Relaxed structures from a DFT study of a vacancy of Hf next to interstitial H in HfSiO4 (I41/amd)

They can include metastable forms, forms that only their symmetry keeps from distorting, and reference structures, such as a clean host or a free molecule. Many lattices were held, and may come from another functional. Learned potentials proposed many of the starting structures, and made any amorphous part.

A supercell with the defect (1 H, 15 Hf, 64 O and 16 Si atoms, charge -1), relaxed in r2SCAN:
96
Lattice="-6.5812 -6.5812 -5.9708 -6.5812 6.5812 5.9708 -6.5812 6.5812 -5.9708" pbc="T T T"
O -13.165 0.445 -10.781
Si -13.181 1.671 -9.711
O -14.398 1.68 -8.635
O -11.969 1.67 -8.629
Hf -9.893 1.624 -8.197
O -9.819 -2.863 -7.824
O -9.842 -0.438 -7.783
O -9.964 3.727 -7.818
O -16.508 3.497 -7.563
O -13.256 3.75 -7.097
Si -9.828 -1.663 -6.679
Hf -13.177 1.643 -6.714
Si -16.368 4.775 -6.683
Si -9.896 4.932 -6.725
O -11.099 1.657 -6.306
O -8.682 1.672 -6.307
O -11.142 -1.741 -5.796
O -8.521 -1.692 -5.753
O -8.652 4.953 -5.678
O -17.63 5.077 -5.714
O -11.078 4.929 -5.623
O -15.211 4.846 -5.544
Hf -6.583 -1.632 -5.35
Hf -6.561 4.952 -5.253
Si -9.888 1.65 -5.203
Hf -13.135 4.945 -5.169
O -6.605 -3.716 -4.844
O -13.174 0.439 -4.82
O -6.652 0.435 -4.829
O -13.142 2.86 -4.794
O -6.556 2.867 -4.812
O -13.166 7.014 -4.749
H -10.3 -2.858 -4.226
O -9.859 2.929 -4.175
O -9.861 7.026 -4.153
O -9.899 0.534 -4.072
O -16.426 7.003 -4.122
Si -13.159 1.635 -3.732
Si -6.582 1.641 -3.742
Hf -16.426 4.93 -3.697
Hf -9.833 4.945 -3.735
Si -13.174 8.247 -3.71
O -5.789 -1.635 -3.366
O -14.342 4.932 -3.287
O -11.906 4.946 -3.326
O -5.344 4.938 -3.342
O -7.765 4.954 -3.349
O -8.33 -1.262 -2.744
O -14.384 1.638 -2.662
O -5.365 1.625 -2.669
O -11.958 1.639 -2.643
O -7.774 1.673 -2.644
O -11.962 8.24 -2.634
O -14.395 8.273 -2.64
Hf -9.853 1.63 -2.331
Hf -3.303 1.654 -2.252
Si -13.109 4.936 -2.251
Si -6.559 4.951 -2.251
Hf -9.892 8.191 -2.196
Si -6.78 -1.55 -2.107
O -9.275 -0.593 -1.811
O -3.382 -0.438 -1.832
O -9.847 3.691 -1.824
O -9.841 6.106 -1.82
O -13.051 3.704 -1.204
O -6.609 3.721 -1.204
O -13.093 6.165 -1.2
O -6.58 6.18 -1.2
O -13.164 10.313 -1.137
O -6.52 -0.384 -1.039
Hf -13.155 1.628 -0.759
Hf -6.597 1.697 -0.727
Si -9.822 4.897 -0.73
Hf -13.181 8.245 -0.739
O -11.059 1.505 -0.376
O -8.647 1.632 -0.317
O -2.083 1.635 -0.341
O -4.514 1.664 -0.341
O -11.119 8.09 -0.294
O -8.656 8.127 -0.295
O -11.055 4.922 0.348
O -8.629 4.912 0.363
Si -9.874 1.608 0.737
Si -3.303 1.627 0.719
Hf -6.467 4.947 0.787
Si -9.89 8.176 0.753
O -6.599 2.853 1.155
O -9.939 2.841 1.799
O -3.331 2.831 1.839
O -9.911 9.423 1.796
O -9.891 6.987 1.857
Hf -9.873 4.915 2.244
O -5.452 4.912 2.619
O -7.9 4.92 2.723
Si -6.602 4.926 3.712
O -6.609 6.149 4.803

A supercell with the defect (1 H, 15 Hf, 64 O and 16 Si atoms, charge -1), relaxed in HSE06:
96
Lattice="-6.5812 -6.5812 -5.9708 -6.5812 6.5812 5.9708 -6.5812 6.5812 -5.9708" pbc="T T T"
O -13.164 0.444 -10.783
Si -13.179 1.67 -9.713
O -14.393 1.681 -8.636
O -11.969 1.672 -8.63
Hf -9.891 1.626 -8.199
O -9.822 -2.861 -7.832
O -9.846 -0.439 -7.791
O -9.962 3.731 -7.822
O -16.504 3.489 -7.552
O -13.263 3.754 -7.088
Si -9.826 -1.662 -6.688
Hf -13.175 1.643 -6.715
Si -16.37 4.769 -6.674
Si -9.897 4.934 -6.728
O -11.094 1.663 -6.31
O -8.683 1.674 -6.313
O -11.137 -1.741 -5.798
O -8.518 -1.688 -5.768
O -8.656 4.955 -5.678
O -17.63 5.067 -5.705
O -11.077 4.933 -5.625
O -15.214 4.848 -5.538
Hf -6.585 -1.634 -5.356
Hf -6.563 4.95 -5.251
Si -9.886 1.661 -5.207
Hf -13.135 4.944 -5.168
O -6.605 -3.724 -4.853
O -13.168 0.44 -4.823
O -6.65 0.44 -4.837
O -13.139 2.855 -4.795
O -6.559 2.864 -4.814
O -13.164 7.016 -4.75
H -10.281 -2.866 -4.246
O -9.856 2.937 -4.175
O -9.86 7.025 -4.154
O -9.896 0.554 -4.069
O -16.427 7.007 -4.123
Si -13.156 1.633 -3.732
Si -6.58 1.639 -3.744
Hf -16.428 4.932 -3.698
Hf -9.834 4.949 -3.736
Si -13.17 8.246 -3.71
O -5.839 -1.638 -3.371
O -14.34 4.932 -3.289
O -11.909 4.945 -3.331
O -5.348 4.937 -3.345
O -7.764 4.955 -3.35
O -8.356 -1.255 -2.709
O -14.378 1.635 -2.661
O -5.365 1.623 -2.671
O -11.958 1.638 -2.641
O -7.769 1.671 -2.643
O -11.96 8.24 -2.632
O -14.388 8.271 -2.638
Hf -9.85 1.642 -2.335
Hf -3.302 1.654 -2.257
Si -13.109 4.935 -2.252
Si -6.559 4.95 -2.252
Hf -9.89 8.193 -2.194
Si -6.803 -1.549 -2.099
O -9.287 -0.606 -1.808
O -3.378 -0.441 -1.838
O -9.848 3.699 -1.826
O -9.844 6.107 -1.82
O -13.049 3.706 -1.205
O -6.605 3.722 -1.203
O -13.09 6.162 -1.201
O -6.576 6.179 -1.201
O -13.164 10.315 -1.135
O -6.527 -0.386 -1.035
Hf -13.151 1.626 -0.761
Hf -6.596 1.696 -0.728
Si -9.824 4.901 -0.728
Hf -13.179 8.244 -0.739
O -11.055 1.513 -0.378
O -8.647 1.635 -0.321
O -2.084 1.631 -0.348
O -4.511 1.66 -0.347
O -11.115 8.093 -0.294
O -8.655 8.124 -0.298
O -11.05 4.923 0.354
O -8.629 4.913 0.363
Si -9.871 1.61 0.735
Si -3.301 1.619 0.713
Hf -6.454 4.946 0.785
Si -9.886 8.176 0.752
O -6.594 2.85 1.153
O -9.931 2.839 1.802
O -3.329 2.821 1.833
O -9.905 9.419 1.798
O -9.885 6.989 1.857
Hf -9.854 4.915 2.241
O -5.461 4.911 2.617
O -7.898 4.919 2.725
Si -6.603 4.925 3.716
O -6.605 6.146 4.806

A supercell with the defect (1 H, 15 Hf, 64 O and 16 Si atoms, charge -1), relaxed in PBEsol:
96
Lattice="-6.5812 -6.5812 -5.9708 -6.5812 6.5812 5.9708 -6.5812 6.5812 -5.9708" pbc="T T T"
O -13.166 0.441 -10.791
Si -13.18 1.67 -9.711
O -14.401 1.685 -8.628
O -11.966 1.666 -8.62
Hf -9.893 1.623 -8.193
O -9.82 -2.866 -7.833
O -9.848 -0.438 -7.789
O -9.958 3.724 -7.826
O -16.512 3.498 -7.568
O -13.253 3.747 -7.09
Si -9.83 -1.666 -6.678
Hf -13.176 1.645 -6.714
Si -16.366 4.782 -6.682
Si -9.889 4.932 -6.724
O -11.1 1.656 -6.311
O -8.679 1.664 -6.312
O -11.146 -1.755 -5.781
O -8.516 -1.691 -5.748
O -8.645 4.953 -5.666
O -17.63 5.085 -5.7
O -11.076 4.929 -5.614
O -15.206 4.851 -5.536
Hf -6.579 -1.634 -5.354
Hf -6.558 4.95 -5.253
Si -9.889 1.642 -5.197
Hf -13.133 4.944 -5.172
O -6.603 -3.714 -4.855
O -13.174 0.435 -4.829
O -6.651 0.431 -4.837
O -13.14 2.861 -4.804
O -6.556 2.868 -4.821
O -13.169 7.012 -4.761
O -9.855 2.927 -4.162
O -9.902 0.521 -4.057
O -16.425 7.003 -4.109
O -9.856 7.028 -4.144
Si -13.158 1.634 -3.732
Si -6.581 1.64 -3.742
Hf -16.427 4.931 -3.698
Hf -9.832 4.946 -3.736
Si -13.176 8.246 -3.71
O -5.783 -1.639 -3.375
O -5.342 4.935 -3.351
O -7.766 4.955 -3.357
O -14.346 4.931 -3.295
O -11.903 4.947 -3.338
O -8.34 -1.253 -2.749
O -14.385 1.637 -2.652
O -5.362 1.626 -2.659
O -11.955 1.637 -2.633
O -7.775 1.673 -2.633
O -11.961 8.238 -2.626
O -14.397 8.273 -2.628
Hf -9.853 1.631 -2.324
Hf -3.302 1.656 -2.251
Si -13.108 4.935 -2.252
Si -6.558 4.95 -2.25
Hf -9.894 8.194 -2.198
Si -6.783 -1.55 -2.111
O -9.263 -0.581 -1.814
O -3.375 -0.436 -1.841
O -9.849 3.692 -1.836
O -9.842 6.111 -1.83
O -13.044 3.699 -1.198
O -6.613 3.72 -1.191
O -13.09 6.168 -1.195
O -6.578 6.181 -1.188
O -13.159 10.309 -1.13
O -6.511 -0.384 -1.033
Hf -13.157 1.626 -0.76
Hf -6.597 1.694 -0.728
Si -9.823 4.899 -0.731
Hf -13.182 8.243 -0.739
O -11.062 1.503 -0.385
O -4.517 1.665 -0.352
O -8.649 1.634 -0.328
O -2.081 1.642 -0.347
O -11.123 8.089 -0.303
O -8.652 8.127 -0.306
O -11.056 4.924 0.357
O -8.628 4.913 0.373
Si -9.876 1.609 0.739
Si -3.306 1.635 0.723
Hf -6.477 4.945 0.783
Si -9.889 8.179 0.751
O -6.605 2.855 1.146
H -3.785 3.732 1.739
O -9.942 2.845 1.811
O -3.347 2.844 1.848
O -9.91 9.428 1.805
O -9.89 6.987 1.866
Hf -9.875 4.916 2.246
O -5.436 4.903 2.607
O -7.894 4.918 2.705
Si -6.594 4.922 3.707
O -6.607 6.149 4.807

A supercell with the defect (1 H, 15 Hf, 64 O and 16 Si atoms, charge -1), relaxed in RPBE:
96
Lattice="-6.5812 -6.5812 -5.9708 -6.5812 6.5812 5.9708 -6.5812 6.5812 -5.9708" pbc="T T T"
O -13.173 0.441 -10.779
Si -13.183 1.673 -9.708
O -14.406 1.688 -8.633
O -11.964 1.666 -8.629
Hf -9.895 1.623 -8.192
O -9.815 -2.865 -7.816
O -9.84 -0.433 -7.771
O -9.965 3.721 -7.817
O -16.541 3.499 -7.569
O -13.247 3.742 -7.107
Si -9.826 -1.662 -6.666
Hf -13.177 1.646 -6.714
Si -16.371 4.782 -6.692
Si -9.89 4.931 -6.724
O -11.106 1.65 -6.302
O -8.677 1.665 -6.299
O -11.143 -1.746 -5.778
O -8.526 -1.689 -5.722
O -8.642 4.947 -5.675
O -17.634 5.11 -5.721
O -15.208 4.844 -5.551
O -11.08 4.927 -5.621
Hf -6.584 -1.63 -5.345
Hf -6.555 4.954 -5.255
Si -9.892 1.627 -5.195
Hf -13.134 4.946 -5.176
O -6.608 -3.704 -4.837
O -13.184 0.435 -4.817
O -6.66 0.428 -4.82
O -13.14 2.868 -4.795
O -6.547 2.874 -4.812
O -13.176 7.009 -4.754
O -9.861 2.914 -4.168
O -9.861 7.032 -4.15
O -9.912 0.488 -4.075
O -16.421 7 -4.114
Si -13.163 1.638 -3.731
Si -6.582 1.644 -3.74
Hf -16.426 4.932 -3.696
Hf -9.832 4.94 -3.735
Si -13.179 8.246 -3.71
O -5.743 -1.637 -3.366
O -14.35 4.929 -3.288
O -5.337 4.94 -3.341
O -11.901 4.951 -3.326
O -7.768 4.952 -3.348
O -8.33 -1.29 -2.783
O -14.393 1.649 -2.661
O -5.361 1.626 -2.665
O -11.956 1.634 -2.642
O -7.782 1.681 -2.645
O -11.957 8.237 -2.64
O -14.402 8.278 -2.637
Hf -9.859 1.61 -2.332
Si -13.111 4.937 -2.25
Hf -3.305 1.658 -2.245
Si -6.558 4.952 -2.249
Hf -9.894 8.191 -2.196
Si -6.77 -1.555 -2.123
O -9.259 -0.595 -1.832
O -3.379 -0.43 -1.826
O -9.853 3.677 -1.825
O -9.834 6.107 -1.823
O -13.049 3.7 -1.202
O -6.611 3.718 -1.2
O -13.103 6.173 -1.2
O -6.58 6.185 -1.196
O -6.51 -0.382 -1.053
O -13.15 10.309 -1.14
Hf -13.16 1.629 -0.757
Hf -6.601 1.697 -0.728
Si -9.821 4.89 -0.731
Hf -13.184 8.247 -0.738
O -11.069 1.49 -0.377
O -8.65 1.62 -0.321
O -2.08 1.645 -0.334
O -4.523 1.677 -0.332
O -11.129 8.072 -0.292
O -8.653 8.135 -0.294
O -11.061 4.927 0.344
O -8.624 4.909 0.365
Si -9.88 1.605 0.737
Si -3.305 1.649 0.73
Hf -6.471 4.949 0.794
Si -9.894 8.179 0.754
O -6.608 2.86 1.158
H -3.758 3.743 1.745
O -9.949 2.847 1.796
O -3.316 2.869 1.845
O -9.925 9.435 1.794
O -9.886 6.985 1.861
Hf -9.884 4.916 2.245
O -5.407 4.923 2.626
O -7.889 4.914 2.715
Si -6.584 4.927 3.705
O -6.617 6.156 4.798
